Relaxed structures from a DFT study of a free-standing (001) film of 6 cation layers cut from polar orthorhombic (Pca21) HfO2; polar axis c, 1×2 cell, with 2 × (OH⁻ added on the positive face and H⁺ added on the negative face), doped with 1 Ce for Hf per 52 Å² cell

They can include metastable forms, forms that only their symmetry keeps from distorting, and reference structures, such as a clean host or a free molecule. Many lattices were held, and may come from another functional. Learned potentials proposed many of the starting structures, and made any amorphous part.

A film (1 Ce, 4 H, 23 Hf and 50 O atoms), relaxed in r2SCAN+rVV10:
78
Lattice="5.0147 0 0 0 10.4495 0 0 0 30.4" pbc="T T F"
H 1.513 1.927 7.001
O 2.134 1.294 7.393
O 2.684 4.151 7.445
H 3.445 4.769 7.398
O 4.642 5.984 8.071
O 0.581 8.606 8.143
O 0.277 3.217 8.288
O 4.354 0.608 8.686
Hf 3.51 2.455 8.69
Hf 1.176 4.906 8.741
Hf 1.167 10.41 8.776
Hf 4.03 7.689 8.886
O 2.352 6.508 9.729
O 2.756 9.157 9.746
O 2.16 1.342 9.991
O 2.675 3.873 9.98
O 0.404 4.635 10.668
O 4.688 7.202 10.668
O 0.463 9.803 10.718
O 4.496 2.111 10.8
Hf 3.693 0.261 11.101
Hf 1.495 8.056 11.142
Hf 3.614 5.365 11.197
Hf 1.306 2.798 11.282
O 2.327 6.599 12.377
O 2.816 9.201 12.355
O 2.3 1.347 12.458
O 2.724 3.994 12.477
O 4.643 0.646 13.092
O 4.627 5.871 13.071
O 0.494 8.465 13.08
O 0.433 3.279 13.17
Hf 3.693 2.414 13.696
Hf 1.35 5.074 13.731
Hf 3.745 7.674 13.674
Hf 1.381 10.264 13.669
O 2.342 6.485 14.931
O 2.778 9.085 14.929
O 2.324 1.241 14.953
O 2.763 3.86 14.969
O 4.68 7.168 15.542
O 4.664 1.952 15.568
O 0.43 4.579 15.599
O 0.444 9.788 15.57
Hf 3.721 0.182 16.185
Hf 1.386 2.798 16.198
Hf 3.689 5.404 16.208
Hf 1.387 8.009 16.195
O 2.361 1.397 17.448
O 2.751 3.994 17.489
O 2.328 6.594 17.461
O 2.785 9.205 17.478
O 4.69 0.705 18.05
O 0.424 3.28 18.081
O 4.66 5.907 18.06
O 0.415 8.507 18.055
Hf 1.401 10.297 18.646
Hf 3.714 2.466 18.706
Hf 3.691 7.637 18.729
Hf 1.327 5.046 18.776
O 2.386 1.245 19.95
O 2.752 3.839 19.97
O 2.186 6.559 19.968
O 2.796 9.098 20.091
O 0.467 9.842 20.397
O 4.627 7.108 20.548
O 4.709 1.904 20.726
O 0.419 4.479 20.658
Hf 3.797 0.137 21.155
Hf 1.515 2.768 21.186
Hf 1.234 8.046 21.151
Ce 3.437 5.449 21.606
O 2.353 1.065 22.463
O 2.265 7.117 22.537
O 2.427 3.887 22.585
O 4.586 9.202 22.559
H 4.014 8.684 23.139
H 2.473 1.25 23.399

A film (1 Ce, 4 H, 23 Hf and 50 O atoms), relaxed in r2SCAN+rVV10:
78
Lattice="5.0147 0 0 0 10.4495 0 0 0 30.6" pbc="T T F"
H 1.526 1.931 7.02
O 2.147 1.297 7.41
H 3.46 4.771 7.414
O 2.698 4.153 7.461
O 4.657 5.985 8.088
O 0.596 8.607 8.161
O 0.291 3.219 8.303
O 4.369 0.609 8.7
Hf 3.524 2.456 8.706
Hf 1.19 4.907 8.757
Hf 1.182 10.412 8.792
Hf 4.045 7.691 8.903
O 2.367 6.509 9.745
O 2.772 9.158 9.763
O 2.175 1.342 10.008
O 2.689 3.873 9.995
O 0.419 4.636 10.685
O 4.703 7.202 10.685
O 0.477 9.804 10.734
O 4.51 2.112 10.813
Hf 3.708 0.263 11.117
Hf 3.628 5.365 11.213
Hf 1.51 8.058 11.157
Hf 1.32 2.798 11.299
O 2.341 6.599 12.393
O 2.831 9.203 12.372
O 2.315 1.348 12.475
O 2.738 3.994 12.49
O 4.659 0.649 13.105
O 4.639 5.871 13.09
O 0.508 8.465 13.092
O 0.447 3.279 13.189
Hf 3.707 2.414 13.715
Hf 1.366 5.075 13.746
Hf 3.761 7.677 13.689
Hf 1.393 10.265 13.684
O 2.354 6.489 14.947
O 2.79 9.087 14.948
O 2.338 1.238 14.972
O 2.775 3.861 14.974
O 4.67 1.952 15.6
O 0.447 4.58 15.62
O 4.696 7.172 15.553
O 0.449 9.788 15.577
Hf 3.729 0.173 16.215
Hf 1.404 2.789 16.213
Hf 3.707 5.412 16.212
Hf 1.4 8.021 16.211
O 2.367 1.382 17.473
O 2.769 3.995 17.474
O 2.335 6.604 17.482
O 2.787 9.203 17.501
O 4.706 0.69 18.09
O 0.445 3.29 18.099
O 4.666 5.915 18.068
O 0.423 8.511 18.069
Hf 3.739 2.449 18.702
Hf 1.353 5.075 18.721
Hf 1.415 10.266 18.723
Hf 3.724 7.656 18.779
O 2.75 3.866 19.923
O 2.372 1.288 19.974
O 2.332 6.415 19.984
O 2.855 9.134 20.089
O 0.466 9.808 20.49
O 4.685 7.08 20.594
O 4.726 1.938 20.697
O 0.358 4.517 20.704
Hf 3.793 0.209 21.164
Hf 1.546 2.834 21.215
Hf 3.524 5.322 21.286
Ce 1.326 7.975 21.532
O 2.63 3.955 22.45
O 2.292 1.152 22.472
O 2.642 6.789 22.528
O 4.365 9.497 22.775
H 2.51 1.402 23.375
H 3.899 9.264 23.58

A film (1 Ce, 4 H, 23 Hf and 50 O atoms), relaxed in r2SCAN+rVV10:
78
Lattice="5.0147 0 0 0 10.4495 0 0 0 30.4" pbc="T T F"
H 1.493 1.937 6.986
O 2.114 1.304 7.378
O 2.663 4.16 7.431
H 3.425 4.779 7.383
O 4.622 5.993 8.054
O 0.561 8.616 8.126
O 0.256 3.227 8.271
O 4.334 0.618 8.675
Hf 3.489 2.465 8.676
Hf 1.154 4.915 8.726
Hf 1.148 10.42 8.761
Hf 4.011 7.699 8.87
O 2.333 6.517 9.715
O 2.737 9.166 9.73
O 2.139 1.352 9.977
O 2.653 3.882 9.967
O 0.382 4.643 10.651
O 4.67 7.21 10.651
O 0.445 9.811 10.703
O 4.474 2.123 10.783
Hf 3.676 0.271 11.084
Hf 1.478 8.064 11.127
Hf 3.594 5.375 11.182
Hf 1.283 2.808 11.269
O 2.801 9.209 12.34
O 2.282 1.357 12.439
O 2.309 6.607 12.366
O 2.701 4.006 12.465
O 4.612 5.877 13.049
O 4.628 0.659 13.07
O 0.478 8.471 13.057
O 0.412 3.289 13.161
Hf 1.365 10.272 13.647
Hf 3.664 2.425 13.678
Hf 1.331 5.083 13.723
Hf 3.734 7.679 13.657
O 2.304 1.246 14.937
O 2.335 6.483 14.922
O 2.774 9.09 14.924
O 2.735 3.865 14.963
O 4.631 1.964 15.542
O 4.681 7.157 15.507
O 0.429 9.792 15.523
O 0.404 4.586 15.602
Hf 3.725 0.182 16.168
Hf 1.341 2.801 16.178
Hf 3.669 5.426 16.209
Hf 1.374 8.015 16.174
O 2.332 1.4 17.415
O 2.706 3.995 17.472
O 2.335 6.627 17.467
O 2.791 9.232 17.504
O 0.399 8.503 17.949
O 4.727 0.756 17.991
O 0.384 3.278 18.112
O 4.644 5.921 18.076
Hf 3.623 2.447 18.632
Hf 1.413 10.298 18.659
Hf 1.309 5.048 18.769
Hf 3.703 7.695 18.755
O 2.521 1.19 19.962
O 2.811 3.864 19.961
O 2.279 6.442 19.981
O 2.696 9.03 20.198
O 0.248 9.687 20.158
O 4.678 7.069 20.554
O 0.354 4.499 20.671
Hf 3.571 5.361 21.171
Hf 1.149 8.129 21.264
O 4.716 1.745 21.397
Hf 3.888 10.383 21.435
Ce 1.607 2.699 21.579
O 2.471 6.971 22.456
O 2.806 4.125 22.553
O 0.053 9.183 22.584
O 2.297 0.505 22.655
H 1.532 10.441 22.973
H 2.545 6.974 23.414

A film (1 Ce, 4 H, 23 Hf and 50 O atoms), relaxed in r2SCAN+rVV10:
78
Lattice="5.0147 0 0 0 10.4495 0 0 0 30.7" pbc="T T F"
H 1.514 1.892 7.023
O 2.133 1.26 7.418
H 3.443 4.736 7.422
O 2.682 4.117 7.471
O 4.64 5.952 8.094
O 0.579 8.574 8.168
O 0.274 3.185 8.311
O 4.353 0.576 8.716
Hf 3.507 2.423 8.716
Hf 1.172 4.873 8.765
Hf 1.166 10.377 8.802
Hf 4.029 7.657 8.911
O 2.351 6.474 9.758
O 2.755 9.124 9.771
O 2.157 1.31 10.016
O 2.672 3.84 10.007
O 0.4 4.602 10.688
O 4.687 7.169 10.693
O 0.463 9.769 10.744
O 4.493 2.082 10.824
Hf 3.693 0.229 11.124
Hf 3.613 5.333 11.223
Hf 1.496 8.022 11.168
Hf 1.302 2.767 11.309
O 2.327 6.565 12.411
O 2.818 9.168 12.381
O 2.299 1.316 12.478
O 2.719 3.967 12.507
O 4.644 0.616 13.108
O 4.632 5.835 13.086
O 0.496 8.429 13.099
O 0.431 3.253 13.199
Hf 3.686 2.387 13.717
Hf 3.752 7.634 13.698
Hf 1.379 10.232 13.686
Hf 1.35 5.042 13.767
O 2.321 1.208 14.972
O 2.758 3.825 15.009
O 2.357 6.438 14.973
O 2.79 9.048 14.963
O 4.7 7.11 15.539
O 4.662 1.921 15.566
O 0.426 4.551 15.65
O 0.449 9.753 15.568
Hf 3.726 0.149 16.192
Hf 1.372 2.761 16.228
Hf 1.387 7.968 16.204
Hf 3.692 5.381 16.263
O 2.357 1.359 17.462
O 2.743 3.965 17.526
O 2.342 6.59 17.529
O 2.794 9.187 17.556
O 4.72 0.719 17.982
O 0.384 8.442 17.958
O 0.402 3.263 18.125
O 4.646 5.904 18.148
Hf 1.361 10.234 18.642
Hf 3.698 2.394 18.715
Hf 1.339 5.041 18.791
Hf 3.694 7.659 18.837
O 2.315 1.173 19.965
O 2.71 3.748 19.988
O 2.226 6.428 20.077
O 0.07 9.616 20.085
O 2.553 9.056 20.275
O 4.619 7.062 20.648
O 0.358 4.389 20.694
O 4.669 1.788 20.774
Hf 1.469 2.668 21.197
Hf 3.752 0.049 21.28
Hf 0.973 8.241 21.375
Ce 3.475 5.287 21.516
O 2.208 0.993 22.483
O 2.414 3.819 22.577
O 4.789 9.34 22.556
O 2.076 7.113 22.738
H 2.219 1.093 23.438
H 2.153 7.299 23.677

A film (1 Ce, 4 H, 23 Hf and 50 O atoms), relaxed in r2SCAN+rVV10:
78
Lattice="5.0147 0 0 0 10.4495 0 0 0 30.4" pbc="T T F"
H 1.504 1.935 6.992
O 2.125 1.302 7.385
O 2.674 4.16 7.438
H 3.436 4.778 7.391
O 4.631 5.992 8.065
O 0.571 8.615 8.137
O 0.267 3.226 8.28
O 4.345 0.617 8.681
Hf 3.499 2.464 8.683
Hf 1.165 4.915 8.734
Hf 1.158 10.419 8.77
Hf 4.02 7.698 8.881
O 2.342 6.516 9.726
O 2.747 9.165 9.739
O 2.15 1.351 9.983
O 2.665 3.882 9.973
O 0.394 4.643 10.66
O 4.679 7.21 10.663
O 0.454 9.81 10.711
O 4.486 2.121 10.793
Hf 3.685 0.27 11.093
Hf 1.487 8.063 11.136
Hf 3.605 5.373 11.191
Hf 1.296 2.807 11.276
O 2.808 9.208 12.348
O 2.291 1.356 12.448
O 2.318 6.606 12.377
O 2.713 4.004 12.47
O 4.636 0.655 13.079
O 4.619 5.876 13.063
O 0.485 8.47 13.069
O 0.424 3.29 13.167
Hf 3.682 2.423 13.687
Hf 1.343 5.083 13.73
Hf 3.739 7.679 13.668
Hf 1.372 10.271 13.657
O 2.315 1.246 14.942
O 2.337 6.487 14.937
O 2.773 9.09 14.927
O 2.751 3.868 14.96
O 4.679 7.164 15.523
O 0.436 9.793 15.546
O 4.653 1.958 15.554
O 0.422 4.59 15.613
Hf 3.716 0.183 16.172
Hf 1.376 2.797 16.192
Hf 3.683 5.418 16.212
Hf 1.372 8.019 16.187
O 2.353 1.39 17.434
O 2.742 3.999 17.464
O 2.314 6.619 17.483
O 2.778 9.206 17.492
O 4.702 0.719 18.004
O 0.378 8.497 17.999
O 0.411 3.297 18.083
O 4.628 5.93 18.095
Hf 1.394 10.272 18.646
Hf 3.711 2.43 18.684
Hf 1.329 5.085 18.713
Hf 3.675 7.679 18.798
O 2.319 1.268 19.941
O 2.705 3.836 19.904
O 2.291 6.404 20.007
O 2.71 9.119 20.142
O 0.277 9.75 20.251
O 4.62 7.078 20.649
O 4.677 1.897 20.71
O 0.309 4.477 20.672
Hf 3.763 0.153 21.209
Hf 1.496 2.786 21.188
Hf 3.493 5.271 21.224
Ce 1.059 8.211 21.6
O 2.174 1.053 22.436
O 2.566 3.938 22.427
O 4.57 9.41 22.61
O 2.648 6.639 22.689
H 2.247 1.146 23.39
H 2.358 6.065 23.408

A film (1 Ce, 4 H, 23 Hf and 50 O atoms), relaxed in r2SCAN+rVV10:
78
Lattice="5.0147 0 0 0 10.4495 0 0 0 30.6" pbc="T T F"
H 1.486 1.924 7.009
O 2.112 1.285 7.384
O 2.661 4.135 7.435
H 3.423 4.754 7.385
O 4.62 5.966 8.042
O 0.563 8.589 8.148
O 0.248 3.199 8.24
O 4.332 0.591 8.68
Hf 3.49 2.441 8.677
Hf 1.145 4.883 8.72
Hf 1.15 10.4 8.766
Hf 4 7.668 8.86
O 2.326 6.486 9.702
O 2.742 9.144 9.726
O 2.139 1.329 9.987
O 2.641 3.847 9.971
O 0.373 4.606 10.638
O 4.659 7.184 10.641
O 0.456 9.803 10.706
O 4.486 2.106 10.771
Hf 3.686 0.258 11.079
Hf 1.466 8.043 11.109
Hf 3.584 5.337 11.171
Hf 1.286 2.784 11.291
O 2.812 9.188 12.332
O 2.295 6.581 12.352
O 2.314 1.345 12.451
O 2.692 3.987 12.483
O 4.61 5.835 12.998
O 0.47 8.459 13.009
O 4.651 0.654 13.072
O 0.411 3.27 13.2
Hf 3.73 7.637 13.603
Hf 1.386 10.253 13.616
Hf 3.669 2.392 13.735
Hf 1.321 5.077 13.732
O 2.351 6.451 14.923
O 2.75 8.96 14.943
O 2.252 1.273 14.961
O 2.761 3.875 14.984
O 4.751 7.044 15.35
O 0.511 9.777 15.427
O 4.633 1.977 15.637
O 0.428 4.578 15.66
Hf 1.372 2.778 16.191
Hf 3.678 5.444 16.183
Hf 1.276 8 16.181
Ce 3.748 10.44 16.388
O 2.751 4.042 17.475
O 2.267 6.634 17.464
O 4.767 8.541 17.479
O 2.265 1.473 17.629
O 2.311 9.193 17.934
O 0.397 3.388 18.128
O 4.591 6.006 18.178
O 4.73 0.842 18.258
Hf 1.34 5.161 18.623
Hf 3.674 2.573 18.674
Hf 3.651 7.771 18.925
Hf 1.365 0.115 19.132
O 2.563 3.893 19.968
O 2.135 6.451 20.045
O 5.001 9.175 19.953
O 2.762 1.355 20.149
O 2.492 9.162 20.585
O 4.54 6.849 20.787
O 0.35 1.169 20.895
O 0.069 4.047 20.996
Hf 3.418 5.221 21.309
Hf 1.608 2.724 21.389
Hf 1.046 7.944 21.402
Hf 3.946 10.353 21.455
O 2.559 3.966 22.6
O 2.295 6.731 22.608
O 0.012 9.151 22.597
O 2.698 1.129 22.666
H 2.12 6.419 23.498
H 2.841 1.342 23.591

A film (1 Ce, 4 H, 23 Hf and 50 O atoms), relaxed in r2SCAN+rVV10:
78
Lattice="5.0147 0 0 0 10.4495 0 0 0 30.5" pbc="T T F"
H 1.55 1.911 6.981
O 2.172 1.277 7.369
O 2.721 4.133 7.428
H 3.483 4.752 7.38
O 4.678 5.964 8.04
O 0.615 8.586 8.133
O 0.31 3.197 8.253
O 4.39 0.59 8.668
Hf 3.546 2.438 8.669
Hf 1.206 4.884 8.717
Hf 1.206 10.395 8.755
Hf 4.06 7.666 8.859
O 2.385 6.484 9.705
O 2.795 9.139 9.716
O 2.196 1.327 9.969
O 2.706 3.85 9.965
O 0.433 4.612 10.637
O 4.717 7.181 10.642
O 0.509 9.794 10.7
O 4.538 2.096 10.771
Hf 3.735 0.248 11.071
Hf 1.526 8.036 11.111
Hf 3.645 5.338 11.174
Hf 1.339 2.783 11.271
O 2.864 9.178 12.319
O 2.356 1.335 12.425
O 2.354 6.574 12.356
O 2.754 3.98 12.474
O 4.668 5.838 13.029
O 0.522 8.45 13.021
O 4.684 0.638 13.082
O 0.464 3.269 13.164
Hf 3.786 7.632 13.616
Hf 1.434 10.251 13.609
Hf 3.714 2.405 13.7
Hf 1.38 5.056 13.731
O 2.298 1.29 14.918
O 2.39 6.438 14.93
O 2.795 8.967 14.893
O 2.799 3.867 14.987
O 4.731 7.122 15.466
O 0.601 9.777 15.465
O 4.697 1.995 15.563
O 0.458 4.597 15.641
Hf 1.413 2.794 16.206
Hf 3.704 5.42 16.229
Hf 1.384 7.964 16.175
Ce 3.799 0.063 16.27
O 2.3 1.42 17.546
O 2.752 4.013 17.509
O 2.311 6.611 17.489
O 0.182 8.613 17.765
O 2.622 9.151 17.75
O 0.36 3.355 18.108
O 4.724 0.831 18.189
O 4.631 6.026 18.159
Hf 1.321 5.103 18.697
Hf 3.67 2.476 18.755
Hf 1.311 10.275 18.825
Hf 3.719 7.739 18.922
O 2.62 3.848 19.978
O 2.207 6.429 20.018
O 2.322 1.258 20.054
O 4.891 9.407 20.054
O 2.399 9.132 20.457
O 4.73 1.735 20.847
O 0.168 4.392 20.758
O 4.529 7.008 20.8
Hf 1.447 2.798 21.29
Hf 3.388 5.293 21.275
Hf 3.732 0.091 21.356
Hf 0.921 8.169 21.5
O 2.474 4.024 22.517
O 2.282 1.142 22.572
O 2.203 6.878 22.592
O 4.864 9.416 22.599
H 2.362 1.283 23.519
H 2.045 6.543 23.479

A film (1 Ce, 4 H, 23 Hf and 50 O atoms), relaxed in r2SCAN+rVV10:
78
Lattice="5.0147 0 0 0 10.4495 0 0 0 30.5" pbc="T T F"
H 1.537 1.949 6.986
O 2.159 1.314 7.372
O 2.711 4.167 7.429
H 3.471 4.788 7.38
O 4.675 5.998 8.06
O 0.579 8.634 8.071
O 0.295 3.23 8.245
O 4.375 0.635 8.693
Hf 3.532 2.478 8.667
Hf 1.198 4.914 8.723
Hf 1.189 10.413 8.738
Hf 4.072 7.703 8.881
O 2.386 6.517 9.686
O 2.772 9.166 9.68
O 2.167 1.354 9.975
O 2.698 3.879 9.97
O 0.432 4.633 10.64
O 4.708 7.21 10.683
O 0.46 9.769 10.655
O 4.521 2.142 10.788
Hf 3.726 0.291 11.036
Hf 1.55 8.053 11.1
Hf 3.637 5.354 11.184
Hf 1.332 2.807 11.277
O 2.298 6.523 12.323
O 2.816 9.302 12.269
O 2.333 1.378 12.46
O 2.764 3.979 12.488
O 4.68 5.801 13.049
O 0.699 8.455 13.037
O 4.668 0.636 13.056
O 0.465 3.26 13.19
Hf 3.715 2.412 13.707
Hf 1.401 5.048 13.747
Ce 3.839 7.749 13.711
Hf 1.404 10.313 13.659
O 2.325 1.246 14.985
O 2.773 3.839 15.006
O 2.331 6.439 15.014
O 2.696 9.158 15.051
O 0.321 9.694 15.461
O 4.676 1.906 15.571
O 0.422 4.542 15.662
O 4.727 7.064 15.681
Hf 3.71 0.178 16.235
Hf 1.375 2.777 16.234
Hf 3.685 5.381 16.294
Hf 1.393 7.996 16.258
O 2.337 1.369 17.508
O 2.736 3.961 17.534
O 2.329 6.603 17.551
O 2.771 9.217 17.654
O 4.724 0.726 18.021
O 0.368 8.472 17.96
O 0.378 3.283 18.134
O 4.61 5.932 18.232
Hf 3.695 2.391 18.749
Hf 1.323 5.066 18.75
Hf 1.332 10.238 18.754
Hf 3.723 7.707 18.929
O 2.32 1.209 20.031
O 2.673 3.798 19.984
O 2.236 6.38 20.052
O 4.939 9.463 20.076
O 2.449 9.077 20.395
O 4.726 1.732 20.765
O 0.223 4.384 20.755
O 4.558 7.007 20.795
Hf 3.746 0.072 21.33
Hf 1.473 2.771 21.273
Hf 3.428 5.265 21.28
Hf 0.942 8.178 21.483
O 2.503 3.993 22.508
O 2.279 1.124 22.554
O 2.228 6.896 22.587
O 4.868 9.405 22.598
H 2.352 1.262 23.502
H 2.13 6.664 23.514

A film (1 Ce, 4 H, 23 Hf and 50 O atoms), relaxed in r2SCAN+rVV10:
78
Lattice="5.0147 0 0 0 10.4495 0 0 0 30.4" pbc="T T F"
H 1.484 2.021 7.018
O 2.127 1.355 7.313
H 3.515 4.729 7.29
O 2.744 4.133 7.379
O 4.776 6.001 7.876
O 0.931 8.607 7.935
O 0.315 3.199 8.167
O 4.352 0.481 8.362
Ce 4.018 7.859 8.519
Hf 3.576 2.393 8.595
Hf 1.234 4.883 8.664
Hf 1.201 10.445 8.68
O 2.351 6.471 9.669
O 2.732 9.195 9.81
O 2.227 1.309 9.928
O 2.717 3.828 9.901
O 4.701 7.152 10.522
O 0.384 9.734 10.531
O 4.587 1.993 10.588
O 0.403 4.578 10.558
Hf 3.677 0.217 11.093
Hf 3.637 5.393 11.087
Hf 1.454 8.018 11.066
Hf 1.331 2.783 11.189
O 2.324 6.582 12.314
O 2.306 1.35 12.406
O 2.733 3.99 12.4
O 2.777 9.189 12.353
O 4.659 0.652 12.999
O 4.644 5.87 12.971
O 0.456 8.473 12.982
O 0.416 3.27 13.068
Hf 3.684 2.42 13.643
Hf 1.353 5.054 13.647
Hf 3.733 7.648 13.602
Hf 1.37 10.25 13.624
O 2.321 1.221 14.903
O 2.744 3.841 14.911
O 2.348 6.448 14.866
O 2.782 9.059 14.915
O 4.699 7.12 15.434
O 4.656 1.926 15.488
O 0.424 9.768 15.477
O 0.415 4.56 15.555
Hf 3.708 0.156 16.135
Hf 1.366 2.77 16.143
Hf 1.375 7.979 16.115
Hf 3.681 5.408 16.16
O 2.338 1.369 17.403
O 2.739 3.977 17.417
O 2.327 6.61 17.413
O 2.774 9.218 17.539
O 0.371 8.454 17.845
O 4.712 0.729 17.92
O 0.381 3.283 18.027
O 4.619 5.949 18.067
Hf 3.69 2.395 18.638
Hf 1.322 5.072 18.621
Hf 1.323 10.231 18.626
Hf 3.722 7.714 18.806
O 2.304 1.209 19.915
O 2.662 3.8 19.866
O 2.243 6.377 19.917
O 4.925 9.464 19.954
O 2.436 9.077 20.275
O 0.211 4.39 20.629
O 4.709 1.739 20.65
O 4.558 7.004 20.667
Hf 3.729 0.077 21.206
Hf 1.46 2.773 21.152
Hf 3.419 5.266 21.161
Hf 0.926 8.187 21.364
O 2.267 1.128 22.436
O 2.489 3.997 22.388
O 2.219 6.898 22.457
O 4.85 9.409 22.477
H 2.35 1.274 23.382
H 2.115 6.657 23.382
